Relaxed structures from a DFT study of the Σ75 (7-51)[11-2] symmetric tilt grain boundary in rock-salt TaC

They can include metastable forms and reference structures, such as a clean host or a free molecule. Learned potentials proposed many of the starting structures, and made any amorphous part.

One form of the boundary (48 C and 48 Ta atoms), relaxed in r2SCAN:
96
Lattice="5.4647 0 0 -2.7323 7.8875 0 0 0 25.2629" pbc="T T T"
Ta 3.209 6.5 0.169
C 1.366 7.737 0.434
Ta 2.269 1.111 0.727
C 0.445 2.346 0.936
Ta 4.122 3.624 1.215
C 2.265 4.873 1.441
Ta 0.446 6.171 1.652
C -1.357 7.446 2.005
Ta 4.979 0.75 2.317
C 3.193 2.043 2.52
Ta 1.359 3.252 2.771
C -0.474 4.535 2.951
Ta 3.142 5.857 3.157
C 1.38 7.142 3.528
Ta 2.267 0.457 3.826
C 0.457 1.705 4.22
Ta 4.105 2.952 4.327
C 2.246 4.229 4.419
Ta 0.466 5.537 4.528
C -1.278 6.93 5.199
Ta 5.248 0.459 5.972
C 3.282 1.49 5.972
Ta 1.414 2.848 5.972
C -0.445 4.102 5.972
Ta 3.213 5.197 5.972
C -1.278 6.93 6.746
Ta 0.466 5.537 7.416
C 2.246 4.229 7.525
Ta 4.105 2.952 7.617
C 0.457 1.705 7.724
Ta 2.267 0.457 8.118
C 1.38 7.142 8.416
Ta 3.142 5.857 8.787
C -0.474 4.535 8.993
Ta 1.359 3.252 9.174
C 3.193 2.043 9.424
Ta 4.979 0.75 9.628
C -1.357 7.446 9.94
Ta 0.446 6.171 10.292
C 2.265 4.873 10.503
Ta 4.122 3.624 10.729
C 0.445 2.346 11.008
Ta 2.269 1.111 11.217
C 1.366 7.737 11.51
Ta 3.209 6.5 11.776
C -0.458 5.202 12.047
Ta 1.366 3.944 12.288
C 3.191 2.686 12.528
Ta -0.477 1.387 12.8
C 1.367 0.15 13.065
Ta 0.464 6.776 13.359
C 2.287 5.542 13.567
Ta -1.389 4.264 13.846
C 0.467 3.015 14.072
Ta 2.287 1.717 14.284
C 4.089 0.442 14.636
Ta -2.246 7.138 14.948
C -0.461 5.844 15.151
Ta 1.374 4.636 15.402
C 3.207 3.352 15.583
Ta -0.41 2.031 15.788
C 1.353 0.746 16.159
Ta 0.465 7.431 16.458
C 2.276 6.183 16.851
Ta -1.372 4.935 16.959
C 0.487 3.658 17.05
Ta 2.266 2.35 17.16
C 4.01 0.957 17.83
Ta -0.481 2.69 18.604
C 3.177 3.785 18.604
Ta 1.318 5.04 18.604
C -0.55 6.398 18.604
Ta -2.516 7.428 18.604
C 4.01 0.957 19.377
Ta 2.266 2.35 20.047
C 0.487 3.658 20.157
Ta -1.372 4.935 20.248
C 2.276 6.183 20.356
Ta 0.465 7.431 20.749
C 1.353 0.746 21.048
Ta -0.41 2.031 21.419
C 3.207 3.352 21.624
Ta 1.374 4.636 21.805
C -0.461 5.844 22.056
Ta -2.246 7.138 22.259
C 4.089 0.442 22.571
Ta 2.287 1.717 22.923
C 0.467 3.015 23.135
Ta -1.389 4.264 23.361
C 2.287 5.542 23.64
Ta 0.464 6.776 23.848
C 1.367 0.15 24.142
Ta -0.477 1.387 24.407
C 3.191 2.686 24.679
Ta 1.366 3.944 24.919
C -0.458 5.202 25.16

One form of the boundary (46 C and 46 Ta atoms), relaxed in r2SCAN:
92
Lattice="5.4647 0 0 -2.7323 7.8875 0 0 0 24.3668" pbc="T T T"
Ta 1.341 0.018 0.131
C 4.971 1.259 0.384
Ta 3.166 2.532 0.642
C 1.338 3.788 0.911
Ta -0.459 5.103 1.196
C 3.168 6.339 1.442
Ta 1.334 7.571 1.681
C 2.245 0.956 1.924
Ta 0.426 2.188 2.224
C 4.059 3.462 2.409
Ta 2.251 4.766 2.686
C 0.444 6.037 2.992
Ta -1.357 7.318 3.293
C 4.982 0.623 3.546
Ta 3.149 1.886 3.72
C 1.298 3.111 3.924
Ta -0.505 4.413 4.122
C 3.144 5.84 4.671
Ta 1.246 7.042 4.681
C 2.275 0.32 5.301
Ta 0.485 1.564 5.44
C 4.067 2.824 5.445
Ta 2.263 4.028 5.511
C -1.606 5.616 5.882
Ta -0.438 4.159 6.927
Ta 3.232 1.538 6.999
C 1.353 2.853 7.003
C 5.045 0.292 7.178
Ta -1.326 6.906 7.682
C 0.501 5.701 7.986
Ta 2.208 4.378 8.398
C 4.091 3.094 8.496
Ta 0.488 1.83 8.664
C 2.316 0.614 8.883
Ta 1.369 7.222 9.118
C 3.222 6.014 9.444
Ta -0.457 4.733 9.819
C 1.365 3.422 10.042
Ta 3.223 2.146 10.231
C 5.035 0.928 10.5
Ta -1.354 7.557 10.742
C 0.486 6.317 11.013
Ta 2.324 5.071 11.284
C 4.103 3.742 11.573
Ta 0.496 2.522 11.783
C 2.292 1.232 12.06
Ta 1.391 7.87 12.314
C -2.238 6.628 12.568
Ta -0.433 5.356 12.825
C 1.395 4.1 13.095
Ta 3.191 2.784 13.38
C -0.436 1.549 13.625
Ta 1.398 0.316 13.865
C 0.487 6.932 14.107
Ta 2.307 5.699 14.408
C -1.327 4.426 14.593
Ta 0.482 3.122 14.869
C 2.288 1.85 15.176
Ta 4.089 0.57 15.476
C -2.249 7.265 15.729
Ta -0.417 6.001 15.903
C 1.434 4.776 16.107
Ta 3.238 3.474 16.305
Ta 1.486 0.845 16.865
C -0.412 2.048 16.854
C 0.457 7.568 17.484
C -1.335 5.064 17.628
Ta 2.248 6.323 17.624
Ta 0.469 3.859 17.694
C 4.338 2.271 18.065
Ta 3.171 3.729 19.111
C 1.379 5.034 19.186
Ta -0.5 6.35 19.182
C -2.312 7.595 19.361
Ta 4.058 0.981 19.865
C 2.232 2.187 20.169
Ta 0.524 3.51 20.581
C -1.358 4.794 20.68
Ta 2.245 6.058 20.847
C 0.416 7.274 21.066
Ta 1.364 0.665 21.301
C -0.49 1.873 21.627
Ta 3.189 3.155 22.002
C 1.368 4.465 22.226
Ta -0.491 5.741 22.415
C -2.302 6.96 22.684
Ta 4.087 0.331 22.926
C 2.246 1.57 23.197
Ta 0.408 2.816 23.468
C -1.37 4.145 23.756
Ta 2.236 5.365 23.967
C 0.44 6.655 24.243

One form of the boundary (90 C and 90 Ta atoms), relaxed in r2SCAN:
180
Lattice="10.9293 0 0 2.7323 7.8875 0 0 0 24.1583" pbc="T T T"
C 6.413 4.916 0.103
C 11.876 4.926 0.103
Ta 4.618 6.165 0.378
Ta 10.082 6.186 0.388
C 2.772 7.441 0.558
C 8.243 7.439 0.626
Ta 9.129 0.871 0.779
Ta 3.706 0.885 0.89
C 1.885 2.138 1.171
C 7.338 2.117 1.17
Ta 5.505 3.311 1.485
Ta 10.98 3.376 1.531
C 3.675 4.584 1.707
C 9.16 4.601 1.725
Ta 7.315 5.733 1.912
Ta 12.8 5.893 1.87
C 5.515 7.126 2.083
C 10.94 7.1 2.126
Ta 0.886 0.542 2.243
Ta 6.368 0.444 2.38
C 10.078 1.819 2.617
C 4.642 1.856 2.828
Ta 8.238 2.943 2.932
Ta 2.792 3.155 3.012
C 6.42 4.287 3.362
C 11.896 4.301 3.38
Ta 4.61 5.656 3.464
Ta 10.045 5.567 3.645
C 2.754 6.843 3.568
C 8.223 6.826 3.647
Ta 3.775 0.126 3.685
Ta 9.19 0.228 3.663
C 7.69 1.643 4.606
Ta 5.488 2.863 4.599
C 3.741 4.111 5.016
Ta 1.916 5.445 5.049
Ta 0.962 0.128 5.091
C 11.009 6.744 5.096
C 5.454 6.797 5.117
Ta 7.344 5.586 5.232
C 9.139 4.247 5.275
Ta 10.884 2.996 5.824
C 7.129 1.694 5.89
C 1.789 1.755 6.054
Ta 8.981 0.423 6.399
Ta 3.549 0.426 6.516
C 2.701 7.008 6.586
C 8.128 7.054 6.588
Ta 4.575 5.631 6.697
Ta 9.976 5.879 6.726
C 6.354 4.5 6.948
C 11.821 4.509 6.935
Ta 8.163 3.379 7.238
Ta 2.677 3.171 7.311
C 9.972 2.054 7.495
C 4.504 2.018 7.562
Ta 6.288 0.788 7.693
Ta 0.827 0.754 7.906
C 5.398 7.322 8.104
C 10.871 7.362 8.093
Ta 12.725 6.038 8.264
Ta 7.26 6.097 8.402
C 3.616 4.832 8.556
C 9.062 4.854 8.562
Ta 5.418 3.558 8.769
Ta 10.857 3.595 8.803
C 1.785 2.345 9.1
C 7.246 2.334 9.057
Ta 9.071 1.092 9.308
Ta 3.614 1.075 9.462
C 2.659 7.648 9.628
C 8.152 7.683 9.619
Ta 4.519 6.431 9.849
Ta 9.965 6.418 9.818
C 6.32 5.146 10.126
C 11.782 5.151 10.12
Ta 2.695 3.911 10.397
Ta 8.143 3.881 10.39
C 4.521 2.646 10.64
C 9.977 2.649 10.629
Ta 6.31 1.338 10.898
Ta 0.859 1.389 10.868
C 8.141 0.112 11.147
C 2.691 0.117 11.155
Ta 7.217 6.692 11.45
Ta 12.69 6.728 11.393
C 3.584 5.456 11.676
C 9.056 5.46 11.682
Ta 5.422 4.188 11.87
Ta 10.902 4.233 11.953
C 1.786 2.962 12.182
C 7.248 2.972 12.182
Ta 3.58 1.701 12.467
Ta 9.044 1.722 12.458
C 10.889 0.447 12.637
C 5.419 0.448 12.705
Ta 4.532 7.016 12.858
Ta 9.955 7.002 12.969
C 11.777 5.75 13.25
C 6.324 5.771 13.249
Ta 2.681 4.512 13.61
Ta 8.156 4.576 13.564
C 4.502 3.286 13.804
C 9.986 3.304 13.786
Ta 0.861 1.995 13.949
Ta 6.347 2.155 13.991
C 2.722 0.788 14.205
C 8.147 0.762 14.162
Ta 12.775 7.345 14.323
Ta 7.294 7.444 14.459
C 3.584 6.068 14.696
C 9.02 6.032 14.907
Ta 5.423 4.945 15.011
Ta 10.87 4.732 15.091
C 7.241 3.601 15.441
Ta 9.052 2.232 15.543
C 1.766 3.586 15.459
C 10.908 1.045 15.648
C 5.438 1.062 15.726
Ta 3.617 2.32 15.724
Ta 4.472 7.659 15.742
Ta 9.887 7.762 15.764
Ta 8.174 5.025 16.679
C 5.972 6.244 16.685
Ta 11.745 2.442 17.128
C 9.92 3.776 17.095
C 2.653 1.143 17.175
C 8.208 1.09 17.196
Ta 12.699 7.76 17.17
Ta 6.318 2.301 17.311
C 4.523 3.64 17.354
Ta 2.778 4.891 17.903
C 6.533 6.193 17.969
C 11.873 6.132 18.133
Ta 4.681 7.464 18.478
Ta 10.113 7.461 18.595
C 5.534 0.833 18.667
C 10.96 0.88 18.665
Ta 3.686 2.009 18.805
Ta 9.087 2.257 18.776
C 1.841 3.379 19.014
C 7.308 3.388 19.028
Ta 5.499 4.509 19.317
Ta 10.985 4.717 19.39
C 3.689 5.833 19.575
C 9.158 5.87 19.641
Ta 7.374 7.1 19.772
Ta 12.834 7.133 19.985
C 2.791 0.526 20.172
C 8.264 0.566 20.183
Ta 0.937 1.85 20.343
Ta 6.402 1.79 20.481
C 4.6 3.034 20.641
C 10.046 3.055 20.635
Ta 8.244 4.329 20.848
Ta 2.804 4.293 20.882
C 6.416 5.553 21.136
C 11.877 5.543 21.179
Ta 4.591 6.796 21.387
Ta 10.048 6.812 21.542
C 5.51 0.205 21.698
C 11.003 0.239 21.707
Ta 3.697 1.469 21.897
Ta 9.142 1.456 21.928
C 1.88 2.737 22.199
C 7.341 2.741 22.205
Ta 5.518 4.006 22.47
Ta 10.967 3.977 22.476
C 3.685 5.239 22.708
C 9.14 5.241 22.719
Ta 12.802 6.498 22.947
Ta 7.351 6.549 22.977
C 5.52 7.775 23.227
C 10.971 7.77 23.234
Ta 0.972 1.16 23.472
Ta 6.445 1.196 23.529
C 4.605 2.427 23.761
C 10.078 2.432 23.755
Ta 8.24 3.7 23.95
Ta 2.759 3.654 24.032

One form of the boundary (46 C and 46 Ta atoms), relaxed in r2SCAN:
92
Lattice="5.4647 0 0 -2.7323 7.8875 0 0 0 24.6752" pbc="T T T"
C -1.038 6.787 0.167
Ta 5.317 0.139 0.401
C 3.512 1.425 0.681
Ta 1.694 2.696 0.902
C -0.134 3.936 1.19
Ta 3.525 5.219 1.483
C 1.676 6.435 1.687
Ta -0.136 7.73 1.96
C 0.761 1.089 2.214
Ta 4.416 2.393 2.45
C 2.603 3.623 2.764
Ta 0.809 4.837 3.056
C -1.037 6.15 3.247
Ta 2.53 7.349 3.517
C 3.477 0.74 3.725
Ta 1.642 1.984 4.075
C -0.098 3.323 4.359
Ta 3.558 4.598 4.569
C 1.691 5.823 4.855
Ta -0.213 7.062 4.969
C 0.75 0.461 5.239
Ta 4.371 1.74 5.321
C 2.574 2.99 5.902
Ta 0.811 4.413 6.111
C -0.973 5.47 6.571
Ta 2.79 6.744 6.599
C 3.192 2.566 7.089
C 1.029 0.206 7.979
Ta 4.773 1.45 7.96
C 1.89 5.5 8.208
Ta 0.012 6.793 8.155
Ta 3.767 4.305 8.586
C 0.19 3.044 8.872
Ta 1.929 1.696 9.203
C 3.74 0.453 9.453
Ta 2.823 7.064 9.714
C -0.788 5.835 9.865
Ta 1.047 4.551 10.063
C 2.882 3.352 10.388
Ta 4.673 2.088 10.777
C 1.046 0.799 10.967
Ta 0.138 7.403 11.195
C 1.94 6.142 11.485
Ta -1.672 4.915 11.669
C 0.131 3.642 11.979
Ta 1.971 2.405 12.232
C 3.77 1.1 12.505
Ta -2.585 7.749 12.739
C -0.779 6.463 13.019
Ta 1.038 5.192 13.239
C 2.867 3.951 13.528
Ta -0.793 2.669 13.821
C 1.056 1.452 14.024
Ta 2.868 0.157 14.298
C 1.971 6.798 14.552
Ta -1.684 5.494 14.787
C 0.129 4.264 15.102
Ta 1.923 3.051 15.393
C 3.769 1.738 15.584
Ta 0.203 0.539 15.855
C -0.745 7.147 16.063
Ta 1.09 5.904 16.413
C 2.83 4.564 16.697
Ta -0.826 3.29 16.906
C 1.041 2.065 17.193
Ta 2.946 0.825 17.306
C 1.982 7.427 17.577
Ta -1.638 6.148 17.658
C 0.159 4.898 18.239
Ta 1.921 3.474 18.449
Ta -0.058 1.143 18.937
C 3.705 2.417 18.909
C -0.459 5.321 19.427
Ta -2.04 6.437 20.298
C 1.703 7.681 20.317
Ta 2.72 1.095 20.492
C 0.842 2.388 20.546
Ta -1.035 3.583 20.924
C 2.543 4.844 21.209
Ta 0.803 6.192 21.541
C -1.007 7.435 21.79
Ta -0.091 0.823 22.051
C 3.52 2.053 22.203
Ta 1.685 3.336 22.4
C -0.149 4.535 22.726
Ta -1.94 5.8 23.114
C 1.686 7.089 23.304
Ta 2.594 0.485 23.533
C 0.792 1.746 23.823
Ta 4.404 2.973 24.007
C 2.601 4.246 24.316
Ta 0.761 5.482 24.569

The cleaved cell (90 C and 90 Ta atoms, net moment 0.9 μB), relaxed in r2SCAN:
180
Lattice="10.9293 0 0 2.7323 7.8875 0 0 0 37.1583" pbc="T T F"
Ta 1.036 0.101 6.449
C 5.445 6.77 6.504
C 9.085 4.31 6.974
Ta 7.255 5.563 6.967
C 1.802 1.738 7.375
Ta 10.811 3.046 7.391
C 7.411 1.563 7.558
Ta 3.571 0.43 7.905
Ta 9.068 0.464 7.882
C 2.7 7.015 7.882
C 8.126 7.062 7.98
Ta 4.558 5.882 8.33
Ta 9.907 5.726 8.371
C 11.773 4.499 8.459
C 6.332 4.574 8.473
Ta 8.047 3.178 8.624
Ta 2.603 3.165 8.836
C 4.492 2.02 8.986
C 9.958 2.016 9
Ta 6.294 0.757 9.135
Ta 0.857 0.748 9.335
C 5.426 7.365 9.54
C 10.911 7.375 9.52
Ta 12.739 6.063 9.632
Ta 7.274 6.14 9.931
C 3.595 4.826 10.019
C 9.064 4.853 10.059
Ta 5.413 3.566 10.17
Ta 10.853 3.586 10.354
C 7.228 2.334 10.546
C 1.787 2.353 10.558
Ta 9.058 1.081 10.794
Ta 3.59 1.049 10.894
C 2.671 7.666 11.079
C 8.174 7.709 11.092
Ta 4.519 6.435 11.313
Ta 10.019 6.478 11.323
C 6.316 5.142 11.599
C 11.788 5.16 11.587
Ta 8.179 3.941 11.862
Ta 2.697 3.952 11.856
C 4.512 2.65 12.1
C 9.967 2.638 12.123
Ta 6.304 1.346 12.346
Ta 0.871 1.404 12.336
C 2.7 0.143 12.63
C 8.153 0.136 12.639
Ta 12.701 6.727 12.846
Ta 7.226 6.708 12.93
C 3.592 5.467 13.132
C 9.059 5.47 13.158
Ta 5.429 4.209 13.364
Ta 10.885 4.223 13.453
C 1.795 2.977 13.649
C 7.248 2.983 13.646
Ta 9.036 1.724 13.923
Ta 3.594 1.73 13.967
C 10.897 0.457 14.108
C 5.423 0.465 14.182
Ta 4.53 7.02 14.307
Ta 9.95 7.001 14.431
C 6.327 5.782 14.723
C 11.788 5.764 14.715
Ta 2.675 4.511 15.09
Ta 8.16 4.58 15.057
C 4.505 3.295 15.272
C 9.986 3.311 15.263
Ta 0.863 2.007 15.428
Ta 6.35 2.158 15.476
C 8.152 0.768 15.638
C 2.722 0.788 15.669
Ta 12.787 7.354 15.795
Ta 7.299 7.446 15.939
C 3.596 6.087 16.149
C 9.025 6.043 16.382
Ta 5.413 4.936 16.472
Ta 10.879 4.753 16.568
C 1.769 3.601 16.94
C 7.245 3.612 16.923
Ta 9.063 2.251 17.017
C 10.909 1.055 17.121
C 5.438 1.063 17.201
Ta 3.628 2.325 17.184
Ta 4.482 7.672 17.215
Ta 9.895 7.767 17.236
C 5.981 6.285 18.145
Ta 8.172 5.033 18.166
C 2.655 1.156 18.646
Ta 11.75 2.449 18.603
C 9.927 3.791 18.575
Ta 12.703 7.771 18.64
C 8.214 1.102 18.666
Ta 6.322 2.312 18.78
C 4.525 3.655 18.817
Ta 2.78 4.901 19.367
C 6.535 6.189 19.428
C 11.872 6.142 19.603
Ta 4.69 7.457 19.944
C 5.535 0.84 20.125
C 10.965 0.881 20.137
Ta 10.119 7.475 20.063
Ta 3.686 2.022 20.27
Ta 9.081 2.246 20.267
C 1.844 3.386 20.483
C 7.319 3.407 20.489
Ta 5.506 4.53 20.791
Ta 10.978 4.718 20.848
C 3.688 5.841 21.041
C 9.167 5.888 21.119
Ta 7.393 7.126 21.252
Ta 12.834 7.135 21.46
C 2.784 0.531 21.635
C 8.27 0.572 21.656
Ta 0.935 1.846 21.812
Ta 6.405 1.8 21.937
C 4.59 3.037 22.102
C 10.056 3.072 22.113
Ta 2.799 4.303 22.33
Ta 8.234 4.324 22.308
C 6.416 5.561 22.593
C 11.885 5.556 22.662
Ta 4.577 6.792 22.854
Ta 10.065 6.817 23.017
C 5.51 0.21 23.154
C 11.004 0.248 23.185
Ta 3.683 1.475 23.373
Ta 9.145 1.483 23.388
C 1.87 2.74 23.674
C 7.346 2.754 23.667
Ta 5.517 4 23.906
Ta 10.984 4.001 23.951
C 3.687 5.252 24.178
C 9.159 5.263 24.191
Ta 7.332 6.528 24.402
Ta 12.806 6.534 24.448
C 5.513 7.781 24.685
C 10.979 7.794 24.715
Ta 0.957 1.166 24.994
Ta 6.451 1.192 24.954
C 4.584 2.403 25.181
C 10.074 2.422 25.236
Ta 8.257 3.719 25.394
Ta 2.786 3.692 25.471
C 6.418 4.939 25.717
C 11.871 4.931 25.739
Ta 4.641 6.233 26.011
Ta 10.051 6.211 26.047
C 8.235 7.457 26.218
C 2.804 7.498 26.26
Ta 3.711 0.843 26.522
Ta 9.145 0.827 26.466
C 7.344 2.12 26.746
C 1.858 2.115 26.786
Ta 5.458 3.309 26.978
Ta 10.973 3.381 27.166
C 3.692 4.613 27.296
C 9.167 4.614 27.3
Ta 12.816 5.903 27.442
Ta 7.325 5.756 27.574
C 5.534 7.154 27.79
C 10.957 7.162 27.842
Ta 0.844 0.513 28.046
Ta 6.363 0.515 28.088
C 4.575 1.765 28.339
C 10.048 1.786 28.363
Ta 8.207 2.978 28.424
Ta 2.798 3.056 28.567
C 6.41 4.271 28.831
C 11.918 4.335 28.853
Ta 4.581 5.534 28.981
Ta 10.104 5.727 29.106
C 8.193 6.84 29.279
Ta 3.796 0.092 29.375
C 2.818 6.867 29.368
Ta 9.017 0.234 29.524
C 7.351 1.571 29.85
Ta 5.546 2.8 29.875
C 3.71 4.024 30.321
Ta 1.933 5.343 30.35
C 11.136 6.443 30.709
